Relaxed structures from a DFT study of gaseous GaEt2; name: diethylgallium

They can include metastable forms and fragments. An ion may have rearranged or come apart. Learned potentials proposed many of the starting structures.

The neutral form of GaEt2 (4 C, 1 Ga and 10 H atoms, doublet), relaxed in ωB97X-D3(BJ):
15
pbc="F F F"
Ga -0.467 -0.353 -0.235
C 1.729 -1.957 -1.553
C 1.449 -0.756 -0.649
H 1.249 -1.84 -2.538
H 2.808 -2.106 -1.729
H 1.336 -2.89 -1.117
H 1.863 0.174 -1.083
H 1.949 -0.871 0.332
C -2.314 1.514 1.258
C -0.847 1.212 0.953
H -2.433 2.389 1.919
H -2.884 1.719 0.337
H -2.807 0.661 1.752
H -0.353 2.078 0.473
H -0.277 1.026 1.883

The cation of GaEt2 (4 C, 1 Ga and 10 H atoms, charge +1, singlet), relaxed in ωB97X-D3(BJ):
15
pbc="F F F"
Ga 0.184 -0.171 0.476
C 2.253 -0.399 -1.546
C 1.54 -1.187 -0.432
H 2.773 0.49 -1.159
H 3.011 -1.04 -2.019
H 1.559 -0.075 -2.336
H 2.247 -1.53 0.344
H 1.043 -2.092 -0.824
C -2.574 0.698 0.712
C -1.184 0.856 1.354
H -3.303 1.31 1.263
H -2.589 1.036 -0.335
H -2.931 -0.342 0.744
H -0.845 1.907 1.343
H -1.184 0.54 2.412

The anion of GaEt2 (4 C, 1 Ga and 10 H atoms, charge -1, singlet), relaxed in ωB97X-D3(BJ):
15
pbc="F F F"
Ga -0.826 -0.461 -0.6
C 1.774 -1.829 -1.543
C 1.238 -0.783 -0.564
H 1.526 -1.559 -2.586
H 2.873 -1.985 -1.5
H 1.301 -2.813 -1.367
H 1.722 0.2 -0.743
H 1.498 -1.057 0.48
C -2.175 1.606 1.251
C -0.813 1.019 0.873
H -2.14 2.395 2.032
H -2.674 2.046 0.368
H -2.856 0.817 1.619
H -0.133 1.819 0.513
H -0.316 0.585 1.766
